Relaxed structures from a DFT study of an O vacancy near the interface of monoclinic HfO2(001) on amorphous SiO2

They can include metastable forms and reference structures, such as a clean host or a free molecule. Learned potentials proposed many of the starting structures, and made any amorphous part.

A periodic cell (Hf50O177Si39, charge +2), relaxed in r2SCAN:
266
Lattice="11.4649 0 0 0.1224 11.5557 0 0 0 26.6217" pbc="T T T"
O 10.494 1.852 0.112
O 0.549 4.09 0.057
O 2.892 8.653 0.097
O 7.941 8.821 0.097
O 3.448 11.329 0.093
O 1.199 6.743 0.226
O 6.157 4.165 0.312
O 2.794 2.303 0.516
O 9.645 5.311 0.52
O 0.596 9.318 0.522
O 7.457 0.251 0.63
Hf 5.689 11.393 0.635
O 5.475 7.004 0.754
Hf 3.561 6.783 0.921
Hf 9.998 9.023 0.964
Hf 0.787 2.244 1.217
Hf 7.765 4.504 1.243
Hf 9.13 0.796 1.397
Hf 4.72 3.195 1.369
Hf 2.406 10.105 1.55
Hf 0.131 5.594 1.577
Hf 6.822 8.007 1.667
O 1.187 0.319 1.783
O 8.304 2.697 1.823
O 3.602 4.912 1.76
O 5.833 9.735 1.885
O 10.631 7.366 2.014
O 5.468 1.464 2.371
O 10.131 10.703 2.412
O 0.905 3.785 2.55
O 7.749 6.18 2.473
O 3.28 8.355 2.582
O 10.813 1.763 2.744
O 8.609 8.688 2.719
O 6.294 4.041 2.835
O 3.841 10.972 2.8
O 1.647 6.278 2.86
O 3.533 2.861 3.233
O 10.309 5.123 3.234
O 8.141 0.57 3.295
O 1.245 9.745 3.296
O 5.888 7.592 3.506
Hf 0.204 0.008 3.644
Hf 7.136 2.301 3.672
Hf 2.617 4.627 3.689
Hf 9.483 6.98 3.697
Hf 4.824 9.354 3.743
Hf 3.971 1.064 4.015
Hf 10.848 3.367 4.143
Hf 1.761 7.941 4.133
Hf 8.659 10.312 4.087
Hf 6.308 5.702 4.166
O 1.929 0.809 4.412
O 8.845 3.048 4.528
O 4.309 5.413 4.49
O 6.643 10.053 4.461
O 11.212 7.572 4.583
O 5.857 1.319 5.048
O 1.294 3.645 5.112
O 8.208 5.939 5.138
O 10.537 10.554 5.058
O 3.639 8.25 5.183
O 11.135 1.48 5.339
O 6.588 3.789 5.402
O 8.92 8.397 5.369
O 4.354 10.721 5.369
O 2.048 6.085 5.456
O 3.59 2.055 5.918
O 8.27 11.308 5.948
O 10.488 4.408 5.977
O 1.357 8.963 5.972
O 5.944 6.593 6.079
Hf 1.587 1.754 6.256
Hf 8.468 4.083 6.34
Hf 10.827 8.644 6.326
Hf 6.268 10.969 6.29
Hf 3.92 6.378 6.375
Hf 9.886 0.449 6.691
Hf 5.324 2.743 6.7
Hf 0.756 5.079 6.785
Hf 7.683 7.366 6.782
Hf 3.104 9.657 6.751
O 2.104 11.441 7.037
O 4.353 4.536 7.143
O 6.672 9.119 7.106
O 8.974 2.283 7.169
O 11.297 6.871 7.262
O 6.221 1.063 7.676
O 1.642 3.375 7.725
O 10.861 10.312 7.651
O 8.557 5.67 7.819
O 3.983 7.963 7.804
O 0.086 1.329 7.945
O 4.765 10.537 7.947
O 6.992 3.657 8.024
O 9.326 8.231 8.003
O 2.433 5.929 8.096
O 8.839 0.153 8.537
O 4.284 2.434 8.552
O 2.019 9.318 8.616
O 11.131 4.716 8.683
O 6.652 7.054 8.742
Hf 1.073 11.14 8.84
Hf 7.906 1.92 8.916
Hf 3.338 4.199 8.924
Hf 5.626 8.814 8.948
Hf 10.201 6.545 9.043
Hf 4.704 0.598 9.282
Hf 0.156 2.887 9.349
Hf 9.33 9.878 9.308
Hf 7.077 5.219 9.456
Hf 2.437 7.539 9.481
O 2.699 0.279 9.635
O 7.346 9.637 9.678
O 5.049 4.91 9.906
O 9.643 2.487 9.96
O 0.467 7.118 9.962
O 11.239 10.137 10.198
O 6.581 0.864 10.268
O 2.072 3.132 10.287
O 0.463 1 10.518
O 8.937 5.461 10.514
O 4.374 7.717 10.474
O 5.081 10.197 10.542
O 7.336 3.331 10.568
O 9.596 8.031 10.641
O 2.752 5.587 10.728
O 4.324 1.571 11.115
O 8.942 10.993 11.126
O 2.026 8.588 11.324
O 11.344 3.778 11.361
Hf 2.326 1.101 11.519
O 6.651 6.122 11.577
Hf 11.444 8.522 11.568
Hf 7.019 10.534 11.558
Hf 9.261 3.7 11.656
Hf 4.676 5.887 11.69
Hf 10.568 0.144 11.817
Hf 6.137 2.23 11.807
Hf 1.679 4.371 11.912
Hf 3.868 9.34 11.984
Hf 8.353 7.122 12.278
O 7.413 8.779 12.296
O 2.94 10.976 12.26
O 4.973 3.808 12.547
O 10.953 10.022 12.712
O 7.206 0.757 12.888
O 9.648 1.717 12.868
O 2.517 2.766 12.879
O 0.717 0.663 13.12
O 7.679 3.188 13.073
O 9.886 4.969 13.104
O 10.424 7.423 13.087
O 3.726 7.516 13.051
O 5.45 10.475 13.084
O 1.004 6.063 13.209
O 3.217 5.209 13.334
O 4.764 1.528 13.635
Si 3.976 3.007 13.6
Si 8.242 1.783 13.697
Si 10.842 6.031 13.831
Si 2.56 6.617 13.789
O 8.119 6.881 14.246
O 1.552 9.76 14.254
Si 5.166 11.545 14.277
Si 0.811 11.257 14.426
O 3.791 3.388 15.11
O 3.93 10.912 15.056
O 10.779 11.054 15.066
O 2.187 7.337 15.171
O 8.165 1.713 15.307
O 6.154 0.203 15.408
O 10.984 5.662 15.394
O 8.936 9.098 15.472
O 1.551 0.392 15.639
Si 1.547 8.792 15.575
Si 8.264 7.616 15.672
O 11.454 8.649 15.933
Si 10.293 9.8 15.988
Si 6.867 1.362 16.279
Si 2.905 11.104 16.285
O 5.949 2.702 16.443
O 6.831 7.762 16.373
Si 4.562 3.554 16.518
O 4.732 5.152 16.675
O 2.393 9.601 16.7
O 9.143 6.772 16.758
Si 10.49 5.924 16.969
O 3.485 0.346 17.481
O 10.144 10.329 17.484
O 3.512 3.002 17.596
O 4.619 7.706 17.572
O 7.199 0.76 17.734
O 0.207 6.762 17.669
Si 6.141 8.278 17.733
O 6.402 9.861 17.808
Si 4.223 6.153 17.86
O 10.248 4.671 18.014
O 2.645 6.025 18.068
Si 3.105 1.654 18.38
O 1.53 1.579 18.67
Si 7.047 11.031 18.731
Si 1.285 6.424 18.826
O 6.691 7.654 19.134
Si 10.068 10.553 19.076
O 5.008 5.63 19.164
O 8.476 10.652 19.412
O 10.748 0.337 19.466
Si 10.792 4.374 19.567
O 4.012 1.667 19.691
O 0.723 5.19 19.699
O 1.485 7.725 19.732
Si 0.406 1.433 19.835
O 10.811 9.329 19.844
O 11.074 2.826 19.872
O 5.927 11.285 19.865
Si 6.16 6.391 19.998
O 7.383 5.394 20.258
Si 0.778 8.936 20.513
O 1.833 10.173 20.475
Si 4.853 0.735 20.7
O 9.801 4.846 20.76
O 1.198 1.037 21.215
O 5.47 6.779 21.419
O 5.909 1.666 21.479
Si 8.365 4.978 21.471
O 3.699 0.002 21.605
Si 2.211 11.274 21.619
O 5.255 4.15 21.947
O 7.797 3.566 22.101
O 0.545 8.521 22.064
Si 6.296 2.966 22.337
Si 5.064 5.659 22.519
O 8.343 6.162 22.612
O 3.579 5.791 23.083
O 1.716 10.644 23.054
Si 0.755 9.357 23.428
O 6.05 5.809 23.794
O 6.085 2.451 23.873
Si 7.445 6.581 23.918
O 10.786 9.819 23.99
O 7.162 8.146 24.209
O 10.121 0.713 24.34
O 11.232 3 24.419
O 1.751 4.639 24.366
Si 3.257 5.157 24.544
O 8.281 10.415 24.504
O 3.542 1.434 24.584
O 1.35 8.412 24.601
O 10.771 5.53 24.761
Si 9.805 10.778 24.813
Si 4.839 2.419 24.881
O 4.191 3.887 24.947
Si 0.363 4.361 25.062
Si 11.089 1.627 25.206
O 8.189 6.009 25.247
Si 7.286 9.382 25.265
O 1.128 1.091 25.682
O 3.469 6.222 25.689
O 5.949 10.162 25.702
Si 9.709 6.218 25.758
Si 2.766 1.102 25.97
O 10.159 7.728 26.013
Si 1.39 8.225 26.196
O 5.24 1.82 26.361
O 9.968 10.781 26.438

A periodic cell (Hf50O177Si39, charge +1, net moment 1 μB), relaxed in r2SCAN:
266
Lattice="11.4649 0 0 0.1224 11.5557 0 0 0 26.6217" pbc="T T T"
O 0.536 4.095 0.035
O 10.47 1.867 0.093
O 2.868 8.654 0.081
O 7.924 8.856 0.106
O 3.422 11.324 0.08
O 1.177 6.736 0.203
O 6.104 4.165 0.277
O 2.755 2.299 0.492
O 9.647 5.293 0.545
O 0.57 9.318 0.502
O 7.431 0.273 0.607
Hf 5.662 11.414 0.649
O 5.455 7.018 0.734
Hf 3.543 6.788 0.905
Hf 9.975 9.033 0.965
Hf 0.759 2.247 1.206
Hf 7.718 4.516 1.204
Hf 9.102 0.81 1.387
Hf 4.686 3.199 1.358
Hf 2.384 10.109 1.54
Hf 0.117 5.593 1.572
O 3.572 4.915 1.73
Hf 6.801 8.014 1.664
O 1.163 0.325 1.766
O 8.275 2.715 1.79
O 5.818 9.748 1.873
O 10.612 7.371 1.989
O 5.443 1.465 2.349
O 7.725 6.185 2.439
O 10.104 10.711 2.396
O 0.886 3.785 2.531
O 3.264 8.364 2.558
O 10.787 1.764 2.73
O 8.591 8.694 2.708
O 6.266 4.048 2.799
O 1.638 6.288 2.831
O 3.82 10.981 2.782
O 3.514 2.871 3.216
O 10.31 5.138 3.233
O 8.113 0.582 3.273
O 1.223 9.755 3.272
O 5.869 7.605 3.486
Hf 0.184 0.018 3.64
Hf 7.11 2.316 3.657
Hf 2.596 4.639 3.677
Hf 9.47 6.99 3.687
Hf 4.806 9.369 3.736
Hf 3.942 1.073 4.011
Hf 10.83 3.372 4.133
Hf 6.292 5.708 4.144
Hf 1.746 7.95 4.116
Hf 8.637 10.325 4.082
O 1.904 0.817 4.397
O 6.623 10.063 4.449
O 8.825 3.05 4.496
O 4.293 5.422 4.454
O 11.195 7.598 4.548
O 5.838 1.335 5.026
O 10.517 10.569 5.042
O 1.28 3.656 5.088
O 8.189 5.95 5.095
O 3.619 8.271 5.154
O 11.116 1.49 5.341
O 8.907 8.413 5.345
O 6.568 3.801 5.369
O 2.037 6.096 5.41
O 4.338 10.744 5.352
O 3.565 2.058 5.897
O 10.466 4.404 5.944
O 1.337 8.985 5.936
O 8.252 11.323 5.935
O 5.925 6.612 6.037
Hf 1.563 1.758 6.271
Hf 8.449 4.076 6.318
Hf 10.81 8.667 6.307
Hf 6.248 10.991 6.288
Hf 3.901 6.383 6.354
Hf 9.864 0.462 6.706
Hf 5.297 2.753 6.691
Hf 0.749 5.071 6.749
Hf 3.075 9.683 6.736
Hf 7.664 7.376 6.755
O 2.076 11.463 7.029
O 4.324 4.541 7.106
O 6.679 9.152 7.097
O 8.945 2.281 7.155
O 11.291 6.878 7.191
O 10.845 10.321 7.638
O 6.185 1.069 7.663
O 1.623 3.374 7.699
O 8.536 5.676 7.74
O 3.965 7.98 7.757
O 4.745 10.546 7.939
O 0.052 1.342 7.973
O 6.97 3.644 7.985
O 2.413 5.938 8.037
O 9.322 8.237 7.981
O 4.244 2.443 8.524
O 8.814 0.15 8.559
O 11.111 4.721 8.594
O 1.997 9.346 8.559
O 6.627 7.056 8.662
Hf 7.899 1.938 8.945
Hf 3.279 4.202 8.909
Hf 5.63 8.829 8.927
Hf 1.04 11.16 8.873
Hf 10.21 6.539 8.964
Hf 4.684 0.62 9.284
Hf 9.362 9.879 9.331
Hf 0.071 2.923 9.388
Hf 7.032 5.209 9.387
Hf 2.444 7.575 9.418
O 2.662 0.319 9.634
O 7.37 9.523 9.742
O 5.013 4.918 9.818
O 9.578 2.583 9.935
O 0.484 7.087 9.901
O 11.243 10.148 10.193
O 6.573 0.87 10.266
O 1.972 3.21 10.306
O 8.914 5.511 10.379
O 4.365 7.749 10.384
O 5.104 10.222 10.523
O 0.403 1.027 10.585
O 7.259 3.379 10.57
O 9.665 7.989 10.609
O 2.764 5.601 10.651
O 4.283 1.631 11.077
O 2.051 8.661 11.217
O 8.945 10.906 11.169
O 11.242 4.031 11.303
O 6.595 6.175 11.402
Hf 2.286 1.17 11.523
Hf 4.652 5.895 11.61
Hf 7.027 10.441 11.62
Hf 11.546 8.157 11.715
Hf 6.112 2.216 11.805
Hf 9.179 3.819 11.75
Hf 1.577 4.558 11.912
Hf 8.38 7.069 11.94
Hf 3.844 9.384 11.912
Hf 10.735 11.488 11.874
O 2.942 11.039 12.235
O 7.43 8.715 12.432
O 4.95 3.875 12.507
O 1.23 6.626 12.748
O 10.992 9.728 12.694
O 9.625 1.526 12.844
O 2.456 2.865 12.846
O 7.146 0.67 12.889
O 10.194 6.931 13.028
O 3.88 7.559 12.982
O 7.625 3.069 13.078
O 5.388 10.477 13.093
O 0.709 0.582 13.178
O 3.125 5.25 13.343
O 4.737 1.599 13.581
Si 3.924 3.102 13.55
O 9.945 4.366 13.55
Si 2.604 6.76 13.648
Si 8.243 1.667 13.659
Si 4.995 0.055 14.229
Si 9.907 5.792 14.238
O 1.593 9.754 14.299
Si 0.818 11.22 14.498
O 8.463 6.459 14.739
O 10.749 10.94 15.009
O 3.835 11.105 15.025
O 3.8 3.414 15.089
O 2.279 7.338 15.119
O 8.174 1.62 15.281
O 6.088 0.206 15.396
O 10.781 5.618 15.617
Si 1.636 8.756 15.594
O 9.018 8.953 15.578
O 1.44 0.322 15.801
Si 8.414 7.505 16.006
O 0.095 8.631 16.05
Si 10.359 9.738 16.029
Si 6.867 1.336 16.242
Si 2.899 11.107 16.328
O 5.979 2.697 16.415
Si 4.586 3.537 16.486
O 6.908 7.649 16.502
O 4.764 5.129 16.69
O 2.53 9.553 16.697
Si 10.555 5.901 17.22
O 9.275 6.898 17.243
O 10.2 10.38 17.482
O 3.468 0.312 17.556
O 3.556 2.966 17.578
O 7.207 0.741 17.705
O 0.436 6.607 17.734
O 4.687 7.655 17.685
Si 6.197 8.251 17.826
O 6.463 9.833 17.819
Si 4.36 6.077 17.944
O 10.285 4.686 18.297
Si 3.141 1.658 18.413
O 2.829 5.902 18.351
O 1.571 1.649 18.748
Si 7.096 11.03 18.721
Si 1.427 6.349 18.978
O 5.294 5.533 19.14
Si 10.129 10.575 19.077
O 6.774 7.698 19.245
O 8.534 10.676 19.407
O 10.813 0.347 19.506
O 4.068 1.675 19.715
Si 10.878 4.375 19.813
O 1.563 7.718 19.794
O 10.88 9.333 19.811
Si 0.467 1.436 19.918
O 0.817 5.181 19.912
O 5.98 11.281 19.862
O 11.13 2.815 20.072
Si 6.306 6.381 20.06
O 7.569 5.459 20.381
Si 0.827 8.941 20.521
O 1.895 10.168 20.497
Si 4.915 0.731 20.706
O 9.931 4.836 21.045
O 1.27 1.012 21.28
O 5.504 6.744 21.429
O 5.982 1.656 21.485
Si 8.45 4.986 21.647
O 3.897 11.54 21.62
Si 2.288 11.248 21.655
O 5.282 4.131 21.941
O 0.537 8.546 22.065
O 7.821 3.572 22.206
Si 6.318 2.956 22.368
Si 5.068 5.632 22.523
O 8.371 6.159 22.788
O 3.57 5.777 23.047
O 1.788 10.608 23.081
Si 0.769 9.361 23.436
O 6.019 5.775 23.827
O 6.05 2.44 23.89
Si 7.39 6.568 24.032
O 10.812 9.864 23.989
O 10.072 0.733 24.331
O 1.686 4.729 24.332
O 7.093 8.132 24.272
O 11.242 2.995 24.395
Si 3.215 5.175 24.519
O 8.279 10.383 24.477
O 3.504 1.417 24.567
O 1.328 8.382 24.592
O 10.672 5.496 24.758
Si 9.79 10.787 24.805
Si 4.785 2.416 24.875
O 4.113 3.874 24.903
Si 0.323 4.374 25.048
Si 11.065 1.63 25.192
Si 7.261 9.403 25.281
O 8.099 6.004 25.39
O 1.094 1.064 25.657
O 3.464 6.231 25.662
O 5.931 10.2 25.694
Si 9.666 6.208 25.796
Si 2.729 1.089 25.957
O 10.114 7.723 26.002
Si 1.367 8.22 26.19
O 5.188 1.825 26.352
O 9.948 10.792 26.426

A periodic cell (Hf50O177Si39, charge -1, net moment 1 μB), relaxed in r2SCAN:
266
Lattice="11.4649 0 0 0.1224 11.5557 0 0 0 26.6217" pbc="T T T"
O 10.501 1.826 0.108
O 0.531 4.082 0.059
O 2.874 8.652 0.084
O 7.932 8.822 0.101
O 3.457 11.328 0.089
O 1.173 6.736 0.205
O 6.163 4.175 0.308
O 2.781 2.304 0.506
O 9.634 5.306 0.513
O 0.581 9.312 0.514
O 7.457 0.248 0.616
Hf 5.683 11.403 0.684
O 5.444 7.024 0.755
Hf 3.534 6.787 0.957
Hf 9.987 9.019 0.982
Hf 0.782 2.235 1.234
Hf 7.765 4.495 1.258
Hf 9.12 0.792 1.413
Hf 4.73 3.2 1.394
Hf 0.125 5.588 1.592
Hf 2.4 10.101 1.557
O 3.606 4.904 1.745
Hf 6.811 7.994 1.686
O 1.19 0.318 1.776
O 8.311 2.689 1.812
O 5.845 9.738 1.887
O 10.625 7.36 2.005
O 5.466 1.445 2.36
O 10.124 10.693 2.397
O 0.903 3.779 2.545
O 7.737 6.174 2.464
O 3.279 8.356 2.566
O 10.811 1.75 2.746
O 8.605 8.677 2.722
O 6.29 4.02 2.829
O 1.667 6.277 2.826
O 3.844 10.968 2.786
O 3.538 2.861 3.226
O 10.308 5.119 3.222
O 8.134 0.566 3.285
O 1.235 9.741 3.273
O 5.88 7.592 3.5
Hf 0.203 0.009 3.672
Hf 7.136 2.3 3.704
Hf 2.611 4.626 3.71
Hf 9.484 6.981 3.723
Hf 4.826 9.362 3.763
Hf 3.96 1.062 4.038
Hf 1.762 7.941 4.146
Hf 8.655 10.31 4.114
Hf 10.85 3.363 4.168
Hf 6.307 5.696 4.187
O 1.923 0.795 4.411
O 8.846 3.04 4.515
O 4.309 5.404 4.472
O 6.64 10.05 4.456
O 11.217 7.552 4.581
O 5.855 1.328 5.041
O 1.299 3.651 5.093
O 8.212 5.946 5.116
O 10.537 10.566 5.054
O 3.636 8.265 5.164
O 11.138 1.487 5.353
O 6.593 3.796 5.392
O 2.056 6.093 5.426
O 8.941 8.405 5.369
O 4.361 10.739 5.356
O 3.58 2.056 5.897
O 1.349 8.994 5.923
O 8.263 11.319 5.928
O 10.485 4.41 5.955
O 5.942 6.598 6.055
Hf 1.578 1.75 6.305
Hf 6.26 10.983 6.315
Hf 8.468 4.058 6.37
Hf 3.914 6.366 6.399
Hf 10.836 8.639 6.361
Hf 9.877 0.442 6.746
Hf 5.296 2.768 6.731
Hf 0.76 5.076 6.805
Hf 7.687 7.36 6.801
Hf 3.092 9.664 6.768
O 4.336 4.542 7.13
O 6.695 9.141 7.084
O 2.133 11.461 7.057
O 8.95 2.256 7.158
O 11.344 6.896 7.28
O 6.185 1.06 7.681
O 1.63 3.37 7.686
O 10.86 10.291 7.661
O 8.567 5.662 7.768
O 3.991 7.965 7.774
O 4.762 10.543 7.945
O 0.086 1.292 7.968
O 6.994 3.632 8.002
O 9.338 8.205 8.016
O 2.428 5.924 8.067
O 8.787 0.1 8.527
O 4.248 2.454 8.521
O 1.984 9.303 8.526
O 11.117 4.713 8.616
O 6.664 7.062 8.674
Hf 5.668 8.844 8.946
Hf 1.1 11.139 8.915
Hf 7.849 1.889 8.965
Hf 3.294 4.222 9.013
Hf 10.229 6.53 9.088
Hf 4.673 0.639 9.325
Hf 0.118 2.899 9.388
Hf 7.104 5.213 9.44
Hf 9.388 9.848 9.363
Hf 2.492 7.556 9.493
O 2.691 0.292 9.698
O 7.387 9.575 9.707
O 5.08 4.948 9.823
O 9.575 2.422 9.878
O 0.551 6.967 10.05
O 11.277 10.142 10.223
O 6.525 0.884 10.342
O 1.983 3.196 10.257
O 8.971 5.405 10.395
O 4.446 7.794 10.386
O 5.126 10.272 10.524
O 0.46 1.017 10.574
O 7.269 3.331 10.578
O 2.876 5.695 10.692
O 9.719 7.973 10.666
O 4.235 1.773 11.033
O 2.111 8.829 11.133
O 8.988 10.981 11.12
O 11.159 3.739 11.281
O 6.728 6.156 11.44
Hf 2.296 1.347 11.596
Hf 9.118 3.601 11.622
Hf 4.751 6.006 11.573
Hf 7.077 10.467 11.616
Hf 0.103 8.303 11.737
Hf 10.629 0.027 11.85
Hf 1.26 4.835 11.912
Hf 3.86 9.527 11.922
Hf 5.974 2.184 11.972
O 7.602 8.767 12.325
O 3.038 11.208 12.323
Hf 8.456 7.012 12.351
O 4.935 3.998 12.522
O 1.474 6.965 12.729
O 11.023 9.894 12.746
O 9.636 1.679 12.828
O 2.385 3.115 12.824
O 7.271 0.594 12.918
O 9.337 4.974 13.047
O 4.031 7.691 12.999
O 7.568 3.044 13.106
O 10.443 7.155 13.126
O 5.493 10.361 13.117
O 0.707 0.707 13.182
O 4.888 1.42 13.538
Si 3.659 3.804 13.531
O 3.263 5.42 13.543
Si 8.242 1.675 13.676
Si 10.808 5.525 13.662
Si 2.748 6.967 13.694
Si 5.221 11.53 14.234
O 7.974 6.908 14.285
O 1.628 9.853 14.305
Si 0.87 11.33 14.492
O 3.865 3.345 15.024
O 3.987 10.94 15.089
O 10.84 11.057 15.119
O 2.402 7.484 15.182
O 8.21 1.649 15.303
O 10.702 5.309 15.337
O 6.185 0.137 15.435
O 9.017 9.062 15.443
Si 1.641 8.859 15.603
O 1.605 0.466 15.707
Si 8.282 7.612 15.674
O 0.095 8.663 15.991
Si 10.355 9.764 15.984
Si 6.887 1.332 16.238
Si 2.975 11.157 16.302
O 5.984 2.687 16.424
Si 4.602 3.539 16.433
O 6.886 7.823 16.445
O 4.757 5.143 16.633
O 9.156 6.768 16.772
O 2.439 9.676 16.762
Si 10.411 5.76 16.864
O 3.526 0.374 17.542
O 3.545 3.021 17.535
O 0.248 6.524 17.465
O 10.113 10.26 17.491
O 4.635 7.691 17.584
O 7.211 0.783 17.732
Si 4.249 6.129 17.826
Si 6.142 8.303 17.765
O 6.354 9.89 17.866
O 10.132 4.616 18.051
O 2.682 5.996 18.1
Si 3.125 1.713 18.367
O 1.544 1.669 18.665
Si 1.242 6.354 18.711
Si 7.035 11.077 18.726
O 5.051 5.602 19.128
Si 10.044 10.564 19.058
O 6.671 7.688 19.186
O 10.764 0.346 19.373
O 8.461 10.699 19.425
Si 10.741 4.356 19.563
O 1.327 7.705 19.583
O 3.997 1.758 19.713
O 0.682 5.163 19.653
Si 0.401 1.442 19.793
O 11.039 2.813 19.913
O 10.75 9.372 19.907
O 5.924 11.36 19.867
Si 6.147 6.395 19.998
O 7.377 5.414 20.284
O 1.829 10.108 20.435
Si 0.735 8.899 20.469
Si 4.824 0.782 20.69
O 9.794 4.841 20.798
O 1.171 0.985 21.169
O 5.42 6.773 21.407
O 5.866 1.679 21.529
Si 8.355 4.993 21.494
Si 2.19 11.229 21.565
O 3.793 11.549 21.552
O 5.228 4.158 21.966
O 0.565 8.46 22.028
O 7.774 3.584 22.122
Si 6.274 2.984 22.367
Si 5.035 5.67 22.527
O 8.331 6.183 22.627
O 1.705 10.601 23.003
O 3.554 5.806 23.098
Si 0.741 9.318 23.391
O 6.034 5.828 23.789
O 6.09 2.481 23.907
Si 7.427 6.601 23.933
O 10.764 9.797 23.922
O 7.134 8.161 24.222
O 10.137 0.689 24.326
O 11.232 2.981 24.424
O 1.731 4.644 24.371
O 8.278 10.407 24.493
O 3.549 1.441 24.589
Si 3.234 5.17 24.565
O 1.328 8.403 24.588
O 10.742 5.509 24.754
Si 9.809 10.752 24.795
Si 4.833 2.435 24.906
O 4.176 3.899 24.938
Si 0.344 4.35 25.072
Si 11.098 1.601 25.208
O 8.173 6.016 25.249
Si 7.273 9.399 25.286
O 1.137 1.058 25.653
O 3.449 6.233 25.702
O 5.942 10.187 25.71
Si 9.697 6.218 25.762
Si 2.767 1.097 25.975
O 10.144 7.729 25.996
Si 1.373 8.22 26.191
O 5.234 1.836 26.376
O 9.977 10.752 26.41
